Relaxed structures from a DFT study of N on C's site at the C core of the basal 90° Shockley partial in SiC (P63mc)

They can include metastable forms and reference structures, such as a clean host or a free molecule. Learned potentials proposed many of the starting structures, and made any amorphous part.

The defect in the dipole's cell (C447NSi448, charge +1), relaxed in r2SCAN:
896
Lattice="19.5527 -20.1928 -1.5565 17.7566 20.1928 1.5522 0 0 12.3107" pbc="T T T"
C 8.896 -5.483 -0.064
C 17.58 -17.964 -0.014
Si 19.37 -17.341 -0.009
C 19.455 -15.448 -0.01
Si 15.939 -14.794 -0.011
Si 21.243 -14.823 -0.011
C 15.97 -12.903 -0.011
C 21.284 -12.921 -0.013
Si 14.206 -12.274 -0.012
Si 19.512 -12.288 -0.012
Si 24.853 -12.309 -0.02
C 14.203 -10.398 -0.013
C 19.521 -10.395 -0.011
C 24.866 -10.399 -0.014
Si 12.429 -9.79 -0.014
Si 17.743 -9.766 -0.011
Si 23.084 -9.755 -0.012
Si 28.433 -9.761 -0.016
C 12.41 -7.909 -0.02
C 17.72 -7.872 -0.011
C 23.076 -7.844 -0.01
C 28.442 -7.832 -0.009
Si 8.885 -7.352 -0.036
Si 14.175 -7.286 -0.013
Si 19.491 -7.241 -0.01
Si 24.858 -7.198 -0.008
Si 30.235 -7.205 -0.017
C 14.131 -5.405 -0.01
C 19.435 -5.35 -0.008
C 24.829 -5.285 -0.003
C 30.261 -5.288 -0.021
Si 10.64 -4.899 -0.024
Si 5.407 -4.814 -0.022
Si 15.879 -4.749 -0.007
Si 21.202 -4.706 -0.009
Si 32.082 -4.689 -0.011
Si 26.619 -4.617 0.031
N 10.64 -3.055 -0.021
C 5.498 -2.927 -0.018
C 15.771 -2.857 0
C 21.084 -2.81 -0.011
C 32.165 -2.783 -0.016
Si 3.792 -2.238 0.011
Si 13.998 -2.246 0.002
Si 19.267 -2.197 -0.006
Si 24.642 -2.115 0.012
Si 30.376 -2.107 -0.029
C 13.787 -0.366 0.027
C 19.055 -0.312 -0.003
C 36.014 -0.303 -0.006
C 26.563 -2.683 0.091
C 4.059 -0.346 0.072
Si 5.93 0.246 0.122
Si 11.999 0.231 0.072
Si 27.17 0.538 0.371
Si 9.399 0.208 1.209
C 8.098 -3.026 1.355
Si 25.078 0.535 1.404
C 8.969 2.091 1.412
C 20.233 -17.98 1.533
C 22.12 -15.466 1.529
C 16.806 -15.431 1.527
Si 23.919 -14.85 1.522
Si 18.584 -14.808 1.527
C 13.325 -12.879 1.528
C 18.623 -12.911 1.527
C 23.954 -12.939 1.521
Si 16.857 -12.281 1.526
Si 22.178 -12.295 1.526
C 11.548 -10.406 1.525
C 16.86 -10.396 1.526
C 22.191 -10.394 1.527
C 27.54 -10.41 1.523
Si 9.772 -9.807 1.523
Si 15.085 -9.777 1.527
Si 20.409 -9.762 1.528
Si 25.76 -9.754 1.525
C 9.764 -7.936 1.51
C 15.063 -7.891 1.525
C 20.391 -7.861 1.529
C 25.762 -7.832 1.529
Si 11.526 -7.322 1.521
Si 16.826 -7.257 1.528
Si 22.168 -7.225 1.529
Si 27.549 -7.187 1.535
C 6.26 -5.454 1.515
C 11.501 -5.437 1.518
C 16.771 -5.37 1.531
C 22.118 -5.33 1.531
C 27.557 -5.268 1.547
Si 8.027 -4.879 1.463
Si 13.248 -4.79 1.526
Si 18.528 -4.726 1.531
Si 23.892 -4.675 1.534
Si 29.385 -4.655 1.533
C 2.893 -2.871 1.541
C 13.149 -2.898 1.523
C 18.41 -2.832 1.534
C 23.774 -2.781 1.536
C 29.455 -2.758 1.533
Si 6.378 -2.356 1.523
Si 11.405 -2.302 1.548
Si 16.612 -2.215 1.541
Si 21.938 -2.174 1.533
Si 33.118 -2.173 1.527
C 21.691 -0.292 1.53
C 33.362 -0.28 1.501
Si 19.894 0.329 1.54
Si 35.163 0.337 1.524
Si 29.927 0.396 1.524
C 14.383 2.177 1.549
C 19.724 2.221 1.542
Si 5.18 2.798 1.545
Si 10.752 2.758 1.514
Si 16.156 2.823 1.545
Si 21.469 2.866 1.54
Si 31.858 2.895 1.544
C 5.249 4.697 1.536
C 10.688 4.656 1.53
C 16.067 4.712 1.542
C 21.395 4.75 1.545
C 31.921 4.782 1.543
Si 7.056 5.308 1.509
Si 12.47 5.316 1.539
Si 17.838 5.356 1.542
Si 28.426 5.459 1.548
C 7.078 7.228 1.527
C 12.443 7.225 1.54
C 17.797 7.25 1.543
C 23.118 7.284 1.547
C 28.425 7.326 1.542
Si 10.655 7.854 1.538
Si 16.012 7.87 1.543
Si 21.341 7.887 1.544
Si 26.65 7.916 1.548
C 10.658 9.771 1.542
C 16.007 9.764 1.544
C 21.328 9.766 1.542
C 26.644 9.781 1.538
Si 14.229 10.402 1.544
Si 19.557 10.396 1.543
Si 24.868 10.385 1.54
C 14.252 12.308 1.547
C 19.572 12.287 1.544
C 24.87 12.259 1.534
Si 16.04 12.93 1.546
Si 21.346 12.898 1.542
C 16.097 14.824 1.549
C 21.391 14.781 1.543
Si 17.892 15.45 1.549
Si 27.661 -2.092 1.608
C 11.149 -0.438 1.582
C 1.348 -0.317 1.551
C 16.391 -0.331 1.558
Si 3.152 0.303 1.568
Si 14.575 0.288 1.583
C 3.354 2.194 1.551
C 30.083 2.29 1.558
C 24.91 2.388 1.551
Si 26.662 2.992 1.602
C 26.665 4.849 1.573
Si 23.147 5.404 1.551
C 18.008 17.346 1.555
Si 16.258 17.995 1.552
C 28.156 -0.238 1.737
C 6.749 -0.524 1.759
C 8.279 -0.528 2.477
Si 8.805 -2.35 2.914
Si 8.879 -7.343 3.047
C 8.877 -5.479 3.02
C 10.57 -2.94 3.043
Si 24.682 -2.119 3.044
C 24.409 -0.236 3.001
C 30.821 -0.248 3.015
Si 22.554 0.36 3.049
Si 7.939 2.721 2.974
C 7.955 4.64 3.026
C 17.576 -17.963 3.066
Si 19.367 -17.341 3.07
C 19.453 -15.447 3.067
Si 15.949 -14.781 3.067
Si 21.241 -14.822 3.066
C 15.976 -12.895 3.067
C 21.282 -12.92 3.065
Si 14.208 -12.276 3.068
Si 19.511 -12.288 3.066
Si 24.855 -12.311 3.058
C 14.205 -10.4 3.066
C 19.52 -10.395 3.067
C 24.867 -10.4 3.064
Si 12.431 -9.792 3.062
Si 17.742 -9.767 3.067
Si 23.085 -9.756 3.066
Si 28.433 -9.76 3.064
C 12.414 -7.916 3.054
C 17.719 -7.873 3.067
C 23.076 -7.845 3.068
C 28.442 -7.831 3.074
Si 14.174 -7.284 3.061
Si 19.49 -7.242 3.068
Si 24.859 -7.199 3.068
Si 30.235 -7.205 3.076
C 14.129 -5.404 3.061
C 19.433 -5.352 3.07
C 24.831 -5.289 3.069
C 30.263 -5.289 3.084
Si 5.408 -4.819 3.066
Si 10.612 -4.836 3.055
Si 15.875 -4.747 3.069
Si 21.2 -4.708 3.07
Si 32.088 -4.696 3.074
Si 26.622 -4.62 3.076
C 5.506 -2.941 3.069
C 15.761 -2.853 3.072
C 21.078 -2.815 3.07
C 32.184 -2.802 3.079
C 26.571 -2.687 3.079
Si 3.788 -2.248 3.079
Si 13.976 -2.246 3.084
Si 19.263 -2.198 3.074
Si 30.413 -2.111 3.07
C 3.976 -0.35 3.11
C 13.695 -0.368 3.137
C 19.044 -0.315 3.072
C 36.003 -0.302 3.075
Si 5.765 0.242 3.147
Si 0.505 0.322 3.094
Si 17.248 0.312 3.086
Si 32.564 0.362 3.052
C 6.069 2.13 3.067
C 11.66 2.111 3.082
C 17.07 2.204 3.082
C 22.354 2.247 3.081
C 32.711 2.256 3.076
C 27.527 2.379 3.148
Si 2.487 2.831 3.093
Si 13.454 2.782 3.089
Si 18.826 2.844 3.079
Si 24.071 2.93 3.101
Si 34.485 2.872 3.077
Si 29.277 3 3.093
C 13.376 4.678 3.08
C 18.74 4.73 3.08
C 24.03 4.802 3.1
C 29.3 4.854 3.082
Si 9.759 5.279 3.065
Si 15.157 5.335 3.082
Si 20.5 5.374 3.082
Si 25.782 5.446 3.107
Si 31.07 5.437 3.082
C 9.758 7.206 3.075
C 15.121 7.237 3.082
C 20.462 7.263 3.082
C 25.769 7.314 3.09
Si 7.978 7.863 3.07
Si 13.333 7.861 3.082
Si 18.682 7.878 3.081
Si 23.993 7.904 3.085
Si 29.31 7.92 3.082
C 13.332 9.766 3.083
C 18.672 9.765 3.082
C 23.984 9.773 3.079
Si 11.553 10.419 3.081
Si 16.898 10.399 3.082
Si 22.21 10.39 3.08
C 11.569 12.343 3.085
C 16.919 12.297 3.084
C 22.218 12.272 3.079
Si 18.699 12.918 3.084
Si 23.989 12.867 3.074
Si 13.367 12.951 3.084
C 18.755 14.808 3.086
C 13.413 14.851 3.085
Si 20.538 15.427 3.084
Si 15.222 15.467 3.087
C 15.331 17.366 3.089
Si 18.913 17.98 3.095
Si 11.821 0.215 3.189
Si 27.876 0.565 3.443
Si 8.337 0.218 4.299
C 8.059 -3.008 4.496
Si 29.97 0.541 4.472
C 8.795 2.08 4.503
C 20.232 -17.978 4.607
Si 22.037 -17.359 4.611
C 22.12 -15.464 4.604
C 16.804 -15.433 4.606
Si 18.584 -14.809 4.607
Si 23.919 -14.849 4.597
C 13.322 -12.887 4.606
C 18.623 -12.912 4.606
C 23.954 -12.939 4.597
Si 16.857 -12.281 4.607
Si 22.178 -12.295 4.602
C 11.55 -10.406 4.602
C 16.859 -10.396 4.606
C 22.191 -10.394 4.604
C 27.539 -10.411 4.6
Si 9.772 -9.809 4.598
Si 15.084 -9.774 4.604
Si 20.409 -9.761 4.605
Si 25.761 -9.754 4.603
C 9.765 -7.944 4.583
C 15.06 -7.888 4.603
C 20.392 -7.859 4.607
C 25.761 -7.83 4.608
Si 11.526 -7.324 4.589
Si 16.824 -7.256 4.605
Si 22.17 -7.222 4.607
Si 27.544 -7.178 4.613
C 6.257 -5.463 4.597
C 11.506 -5.457 4.58
C 16.768 -5.37 4.608
C 22.124 -5.325 4.608
C 27.535 -5.244 4.625
Si 8.017 -4.87 4.558
Si 13.248 -4.799 4.603
Si 18.526 -4.726 4.609
Si 23.903 -4.668 4.607
Si 29.339 -4.604 4.609
C 2.897 -2.866 4.62
C 13.179 -2.919 4.61
C 18.406 -2.833 4.611
C 23.808 -2.765 4.599
C 29.338 -2.63 4.605
Si 11.417 -2.364 4.629
Si 6.376 -2.298 4.61
Si 16.608 -2.216 4.615
Si 21.949 -2.172 4.603
Si 33.129 -2.174 4.609
C 1.363 -0.317 4.641
C 16.402 -0.332 4.622
C 21.692 -0.292 4.58
C 33.363 -0.281 4.607
Si 14.596 0.287 4.64
Si 19.892 0.328 4.602
Si 35.16 0.338 4.617
Si 25.119 0.388 4.6
C 3.369 2.188 4.635
C 14.396 2.178 4.622
C 19.719 2.22 4.616
C 24.957 2.286 4.632
C 30.141 2.392 4.621
Si 10.681 2.684 4.598
Si 5.201 2.783 4.628
Si 16.162 2.825 4.62
Si 21.462 2.866 4.617
Si 31.892 2.938 4.618
C 10.655 4.615 4.609
C 5.256 4.686 4.616
C 16.071 4.713 4.619
C 21.393 4.751 4.621
C 26.662 4.836 4.649
C 31.941 4.811 4.619
Si 7.063 5.295 4.589
Si 12.453 5.295 4.616
Si 17.84 5.357 4.62
Si 23.14 5.417 4.627
Si 28.426 5.449 4.631
C 7.081 7.221 4.604
C 12.435 7.214 4.618
C 17.799 7.251 4.62
C 23.114 7.292 4.624
C 28.426 7.319 4.623
Si 10.653 7.855 4.614
Si 16.014 7.87 4.62
Si 21.338 7.89 4.621
Si 26.651 7.915 4.626
C 10.658 9.772 4.619
C 16.007 9.765 4.621
C 21.327 9.768 4.619
C 26.643 9.778 4.615
Si 14.229 10.405 4.621
Si 19.556 10.396 4.621
Si 24.867 10.384 4.617
C 14.251 12.311 4.623
C 19.572 12.287 4.622
C 24.867 12.256 4.612
Si 16.04 12.931 4.623
Si 21.345 12.897 4.62
C 16.097 14.825 4.625
C 21.39 14.779 4.621
Si 17.892 15.451 4.626
C 18.007 17.349 4.632
Si 16.254 17.995 4.63
Si 27.38 -2.063 4.674
C 6.595 -0.403 4.689
Si 3.18 0.298 4.667
Si 26.669 2.974 4.675
C 11.022 -0.538 4.835
C 26.893 -0.231 4.799
C 9.482 -0.556 5.514
Si 8.972 -2.385 5.971
C 17.58 -17.964 6.142
Si 19.37 -17.341 6.146
C 19.455 -15.448 6.145
Si 15.939 -14.794 6.144
Si 21.243 -14.823 6.144
C 15.97 -12.903 6.144
C 21.284 -12.921 6.142
Si 14.206 -12.274 6.143
Si 19.512 -12.288 6.144
Si 24.853 -12.31 6.136
C 14.204 -10.399 6.142
C 19.52 -10.395 6.144
C 24.866 -10.399 6.141
Si 12.429 -9.791 6.141
Si 17.743 -9.765 6.144
Si 23.084 -9.755 6.143
Si 28.433 -9.761 6.14
C 12.41 -7.914 6.136
C 17.719 -7.871 6.144
C 23.076 -7.844 6.146
C 28.442 -7.832 6.147
Si 8.88 -7.356 6.12
Si 14.171 -7.284 6.142
Si 19.49 -7.241 6.146
Si 24.858 -7.198 6.147
Si 30.235 -7.205 6.139
C 8.889 -5.505 6.091
C 14.127 -5.405 6.146
C 19.434 -5.35 6.147
C 30.261 -5.288 6.135
Si 10.641 -4.89 6.136
Si 5.406 -4.814 6.134
Si 15.874 -4.749 6.148
Si 21.201 -4.706 6.146
Si 32.082 -4.689 6.144
C 10.651 -3.058 6.147
C 5.493 -2.927 6.136
C 21.082 -2.81 6.144
C 32.165 -2.783 6.139
Si 19.263 -2.197 6.149
Si 30.376 -2.107 6.127
C 24.233 -0.26 6.104
C 36.014 -0.303 6.15
C 30.643 -0.215 6.079
Si 22.489 0.351 6.129
Si 32.498 0.372 6.125
C 11.688 2.117 6.141
Si 7.95 2.724 6.092
C 7.958 4.643 6.126
Si 9.759 5.282 6.144
Si 7.978 7.863 6.147
C 24.829 -5.285 6.152
Si 26.619 -4.618 6.186
C 15.77 -2.857 6.156
C 26.563 -2.683 6.247
Si 13.989 -2.254 6.158
Si 3.791 -2.238 6.166
Si 24.642 -2.115 6.167
C 13.782 -0.369 6.182
C 4.057 -0.346 6.227
C 19.053 -0.313 6.152
Si 11.991 0.229 6.225
Si 0.501 0.323 6.168
Si 17.241 0.311 6.165
C 6.1 2.139 6.184
C 17.066 2.202 6.162
C 22.345 2.247 6.152
C 32.699 2.258 6.155
C 27.514 2.356 6.227
Si 13.465 2.795 6.153
Si 18.825 2.841 6.159
Si 24.065 2.934 6.154
Si 29.268 2.948 6.176
Si 34.481 2.868 6.158
C 13.382 4.686 6.155
C 18.74 4.728 6.159
C 24.027 4.804 6.159
C 29.293 4.822 6.168
Si 15.16 5.339 6.156
Si 20.5 5.373 6.16
Si 25.782 5.443 6.181
Si 31.063 5.426 6.16
C 9.759 7.208 6.152
C 15.123 7.239 6.158
C 20.462 7.262 6.16
C 25.769 7.312 6.167
Si 13.334 7.859 6.156
Si 18.682 7.878 6.16
Si 23.993 7.903 6.163
Si 29.311 7.921 6.159
C 13.334 9.764 6.158
C 18.672 9.765 6.16
C 23.983 9.771 6.157
Si 11.555 10.414 6.159
Si 16.898 10.399 6.16
Si 22.21 10.389 6.158
C 11.575 12.331 6.163
C 16.919 12.298 6.162
C 22.217 12.27 6.157
Si 13.369 12.949 6.164
Si 18.699 12.918 6.161
Si 23.988 12.863 6.153
C 13.419 14.848 6.167
C 18.755 14.809 6.164
Si 20.539 15.43 6.163
Si 15.226 15.466 6.166
C 15.337 17.364 6.169
Si 18.915 17.98 6.174
Si 5.93 0.245 6.278
Si 27.17 0.538 6.526
Si 9.404 0.207 7.358
C 8.073 -3.03 7.518
Si 8.025 -4.88 7.609
Si 25.078 0.535 7.559
C 8.967 2.092 7.57
C 20.233 -17.98 7.689
C 22.12 -15.466 7.685
C 16.806 -15.431 7.682
Si 23.919 -14.85 7.677
Si 18.584 -14.808 7.682
C 13.326 -12.88 7.683
C 18.623 -12.911 7.682
C 23.954 -12.939 7.677
Si 16.857 -12.281 7.682
Si 22.178 -12.295 7.681
C 11.549 -10.406 7.682
C 16.859 -10.396 7.682
C 22.191 -10.394 7.682
C 27.54 -10.41 7.678
Si 9.772 -9.809 7.678
Si 15.085 -9.776 7.682
Si 20.409 -9.762 7.683
Si 25.76 -9.754 7.68
C 9.764 -7.942 7.666
C 15.061 -7.891 7.681
C 20.39 -7.861 7.684
C 25.762 -7.832 7.685
Si 11.527 -7.327 7.679
Si 16.825 -7.257 7.684
Si 22.168 -7.225 7.685
Si 27.549 -7.187 7.69
C 6.256 -5.457 7.67
C 11.507 -5.463 7.684
C 16.77 -5.37 7.687
C 22.117 -5.33 7.686
C 27.557 -5.268 7.702
Si 13.242 -4.789 7.683
Si 18.527 -4.726 7.687
Si 23.892 -4.675 7.689
Si 29.385 -4.655 7.688
C 2.894 -2.871 7.698
C 13.164 -2.898 7.699
C 18.407 -2.833 7.69
C 23.774 -2.781 7.691
C 29.455 -2.758 7.688
Si 6.372 -2.358 7.68
Si 11.398 -2.31 7.681
Si 16.607 -2.216 7.697
Si 21.938 -2.174 7.688
Si 33.119 -2.173 7.682
C 11.154 -0.426 7.748
C 1.348 -0.317 7.707
C 16.389 -0.332 7.714
C 21.691 -0.292 7.685
C 33.362 -0.28 7.656
Si 3.153 0.303 7.724
Si 14.572 0.285 7.736
Si 19.894 0.329 7.695
Si 35.163 0.337 7.68
Si 29.927 0.396 7.679
C 3.355 2.193 7.707
C 14.381 2.175 7.705
C 19.724 2.221 7.697
C 30.083 2.29 7.714
C 24.91 2.388 7.707
Si 5.181 2.797 7.701
Si 10.751 2.757 7.67
Si 16.155 2.822 7.701
Si 21.469 2.865 7.695
Si 31.858 2.895 7.699
C 5.25 4.696 7.692
C 10.688 4.656 7.687
C 16.067 4.711 7.697
C 21.395 4.75 7.7
C 26.665 4.849 7.729
C 31.921 4.782 7.698
Si 7.056 5.307 7.665
Si 12.47 5.316 7.694
Si 17.838 5.355 7.698
Si 23.146 5.404 7.706
Si 28.426 5.459 7.703
C 7.078 7.228 7.683
C 12.444 7.225 7.696
C 17.797 7.25 7.698
C 23.118 7.284 7.702
C 28.426 7.326 7.698
Si 10.655 7.854 7.693
Si 16.013 7.87 7.698
Si 21.341 7.887 7.699
Si 26.65 7.915 7.703
C 10.658 9.771 7.697
C 16.007 9.764 7.699
C 21.328 9.765 7.697
C 26.643 9.778 7.693
Si 14.229 10.402 7.699
Si 19.557 10.396 7.698
Si 24.866 10.381 7.695
C 14.252 12.308 7.702
C 19.572 12.287 7.699
C 24.865 12.251 7.69
Si 16.04 12.93 7.702
Si 21.345 12.897 7.697
C 16.097 14.824 7.704
C 21.39 14.78 7.698
Si 17.892 15.45 7.705
C 18.009 17.346 7.711
Si 16.258 17.995 7.707
Si 27.661 -2.092 7.763
Si 26.662 2.992 7.757
C 6.747 -0.524 7.915
C 28.156 -0.238 7.893
C 8.279 -0.529 8.628
Si 8.804 -2.354 9.054
Si 7.941 2.716 9.129
C 17.575 -17.963 9.221
Si 19.366 -17.34 9.225
C 19.453 -15.447 9.222
Si 15.949 -14.781 9.222
Si 21.241 -14.822 9.222
C 15.976 -12.895 9.222
C 21.282 -12.92 9.22
Si 14.208 -12.276 9.223
Si 19.511 -12.288 9.221
Si 24.855 -12.311 9.214
C 14.205 -10.4 9.222
C 19.52 -10.395 9.222
C 24.867 -10.4 9.219
Si 12.431 -9.793 9.22
Si 17.742 -9.767 9.222
Si 23.085 -9.756 9.221
Si 28.433 -9.76 9.22
C 12.415 -7.917 9.217
C 17.719 -7.873 9.222
C 23.076 -7.845 9.223
C 28.442 -7.831 9.229
Si 8.879 -7.344 9.197
Si 14.175 -7.285 9.218
Si 19.49 -7.242 9.223
Si 24.859 -7.199 9.224
Si 30.235 -7.205 9.231
C 8.877 -5.48 9.173
C 14.13 -5.405 9.22
C 19.433 -5.352 9.226
C 24.831 -5.289 9.224
C 30.263 -5.289 9.239
Si 5.407 -4.82 9.218
Si 10.613 -4.836 9.197
Si 15.875 -4.747 9.226
Si 21.2 -4.708 9.225
Si 32.088 -4.696 9.23
Si 26.622 -4.62 9.231
C 5.505 -2.942 9.231
C 10.57 -2.94 9.225
C 15.762 -2.854 9.238
C 21.078 -2.815 9.226
C 32.184 -2.802 9.234
C 26.571 -2.687 9.234
Si 3.788 -2.248 9.237
Si 13.976 -2.248 9.241
Si 19.263 -2.198 9.229
Si 24.682 -2.119 9.199
Si 30.413 -2.111 9.225
C 19.044 -0.315 9.228
C 36.003 -0.302 9.231
C 24.409 -0.236 9.156
C 30.821 -0.248 9.17
Si 0.505 0.322 9.249
Si 17.248 0.312 9.24
Si 22.554 0.36 9.204
Si 32.564 0.361 9.207
C 6.07 2.128 9.224
C 11.662 2.113 9.245
C 17.07 2.204 9.237
C 22.354 2.247 9.236
C 32.711 2.256 9.232
Si 2.487 2.831 9.248
Si 13.455 2.783 9.245
Si 18.826 2.844 9.234
Si 34.485 2.872 9.232
Si 29.277 3 9.248
C 7.956 4.637 9.184
C 13.376 4.678 9.236
C 18.74 4.73 9.236
C 29.3 4.854 9.238
Si 9.759 5.278 9.22
Si 15.158 5.335 9.237
Si 20.5 5.374 9.237
Si 31.07 5.437 9.237
C 9.758 7.205 9.23
C 15.121 7.238 9.237
C 20.462 7.263 9.238
C 25.769 7.313 9.246
Si 7.978 7.863 9.225
Si 13.333 7.861 9.237
Si 18.683 7.878 9.237
Si 23.993 7.903 9.241
Si 29.311 7.92 9.237
C 13.332 9.766 9.238
C 18.672 9.765 9.237
C 23.983 9.771 9.235
Si 11.553 10.419 9.237
Si 16.898 10.399 9.238
Si 22.21 10.389 9.236
C 11.569 12.343 9.24
C 16.919 12.297 9.24
C 22.216 12.27 9.235
Si 18.699 12.918 9.239
Si 23.988 12.866 9.228
Si 13.367 12.951 9.239
C 18.755 14.808 9.242
C 13.413 14.851 9.241
Si 20.538 15.427 9.24
Si 15.223 15.467 9.242
C 15.331 17.366 9.244
C 3.977 -0.351 9.267
C 13.698 -0.37 9.298
Si 5.766 0.24 9.302
Si 11.829 0.219 9.335
C 27.527 2.379 9.304
Si 24.071 2.93 9.256
C 24.03 4.802 9.256
Si 25.782 5.445 9.262
Si 18.914 17.979 9.251
Si 27.876 0.565 9.599
Si 8.341 0.208 10.45
Si 29.97 0.541 10.628
C 9.765 -7.939 10.739
Si 11.526 -7.322 10.747
C 11.502 -5.434 10.744
Si 8.015 -4.873 10.704
C 8.075 -3.012 10.656
C 21.692 -0.292 10.735
C 8.8 2.069 10.662
Si 7.063 5.294 10.744
C 20.232 -17.978 10.762
Si 22.037 -17.358 10.766
C 22.119 -15.464 10.759
C 16.804 -15.433 10.761
Si 18.584 -14.809 10.762
Si 23.918 -14.849 10.752
C 13.322 -12.886 10.762
C 18.623 -12.912 10.761
C 23.954 -12.939 10.752
Si 16.857 -12.281 10.762
Si 22.178 -12.295 10.758
C 11.549 -10.406 10.759
C 16.859 -10.396 10.762
C 22.191 -10.394 10.76
C 27.539 -10.411 10.755
Si 9.773 -9.808 10.753
Si 15.085 -9.775 10.76
Si 20.41 -9.761 10.761
Si 25.76 -9.753 10.758
C 15.062 -7.889 10.759
C 20.392 -7.859 10.762
C 25.761 -7.83 10.763
Si 16.826 -7.257 10.761
Si 22.171 -7.222 10.762
Si 27.544 -7.178 10.768
C 6.258 -5.462 10.752
C 16.771 -5.371 10.764
C 22.124 -5.325 10.763
C 27.535 -5.243 10.781
Si 13.256 -4.803 10.759
Si 18.528 -4.726 10.765
Si 23.904 -4.668 10.762
Si 29.339 -4.604 10.765
C 2.896 -2.866 10.777
C 13.164 -2.923 10.783
C 18.409 -2.833 10.768
C 23.808 -2.765 10.754
C 29.338 -2.63 10.761
Si 11.422 -2.361 10.763
Si 6.378 -2.299 10.767
Si 16.613 -2.215 10.772
Si 21.95 -2.172 10.758
Si 33.129 -2.174 10.764
Si 27.38 -2.063 10.829
C 6.6 -0.407 10.846
C 1.363 -0.317 10.797
C 16.405 -0.331 10.779
C 33.362 -0.281 10.762
Si 3.18 0.299 10.822
Si 14.601 0.29 10.795
Si 19.893 0.329 10.757
Si 35.16 0.338 10.773
Si 25.119 0.388 10.755
C 3.369 2.188 10.79
C 14.398 2.179 10.778
C 19.719 2.22 10.771
C 24.957 2.286 10.788
C 30.141 2.392 10.777
Si 10.683 2.685 10.755
Si 5.2 2.783 10.783
Si 16.164 2.826 10.776
Si 21.463 2.866 10.772
Si 31.892 2.938 10.773
Si 26.669 2.974 10.831
C 10.655 4.615 10.766
C 5.256 4.686 10.771
C 16.072 4.713 10.775
C 21.393 4.752 10.776
C 26.662 4.836 10.804
C 31.941 4.811 10.774
Si 12.453 5.296 10.771
Si 17.841 5.357 10.775
Si 23.14 5.417 10.782
Si 28.426 5.448 10.786
C 7.081 7.22 10.76
C 12.435 7.214 10.773
C 17.799 7.251 10.776
C 23.114 7.292 10.78
C 28.426 7.319 10.778
Si 10.652 7.855 10.77
Si 16.014 7.87 10.775
Si 21.338 7.89 10.777
Si 26.651 7.914 10.782
C 10.658 9.772 10.774
C 16.007 9.765 10.776
C 21.327 9.768 10.775
C 26.643 9.777 10.771
Si 14.229 10.405 10.776
Si 19.556 10.396 10.776
Si 24.867 10.383 10.772
C 14.251 12.311 10.778
C 19.571 12.287 10.778
C 24.866 12.256 10.766
Si 16.04 12.931 10.779
Si 21.345 12.897 10.775
C 16.097 14.825 10.781
C 21.39 14.779 10.777
Si 17.892 15.451 10.782
C 18.007 17.349 10.788
Si 16.255 17.995 10.785
C 11.027 -0.561 11.011
C 26.893 -0.231 10.954
C 9.489 -0.58 11.674
Si 8.956 -2.38 12.125
C 30.643 -0.215 12.235
Si 7.95 2.722 12.246
C 24.233 -0.26 12.259
Si 0.5 0.323 12.323
Si 17.244 0.313 12.321
Si 22.49 0.351 12.285
Si 32.497 0.372 12.28
C 6.1 2.139 12.339
C 11.689 2.114 12.297
C 17.068 2.204 12.317
C 22.345 2.247 12.307
C 32.699 2.258 12.311
Si 13.469 2.796 12.308
Si 18.827 2.842 12.314
Si 24.065 2.935 12.31
Si 29.268 2.948 12.331
Si 34.481 2.868 12.314
C 7.959 4.641 12.281
C 13.381 4.686 12.311
C 18.74 4.729 12.315
C 24.027 4.804 12.314
C 29.293 4.822 12.324
Si 9.759 5.283 12.3
Si 15.161 5.339 12.312
Si 20.501 5.373 12.316
Si 25.782 5.443 12.336
Si 31.063 5.426 12.315
C 9.759 7.208 12.307
C 15.123 7.239 12.313
C 20.462 7.262 12.316
C 25.769 7.312 12.323
Si 7.978 7.863 12.302
Si 13.334 7.86 12.311
Si 18.682 7.878 12.315
Si 23.993 7.904 12.318
Si 29.31 7.921 12.315
C 13.333 9.764 12.313
C 18.672 9.765 12.315
C 23.984 9.773 12.313
Si 11.555 10.414 12.314
Si 16.898 10.399 12.316
Si 22.21 10.389 12.314
C 11.575 12.331 12.318
C 16.919 12.298 12.317
C 22.217 12.27 12.313
Si 13.369 12.949 12.319
Si 18.699 12.918 12.317
Si 23.989 12.863 12.306
C 13.419 14.848 12.323
C 18.755 14.809 12.319
Si 20.539 15.43 12.318
Si 15.225 15.466 12.321
C 15.337 17.365 12.325
Si 18.915 17.98 12.33
C 27.514 2.356 12.383
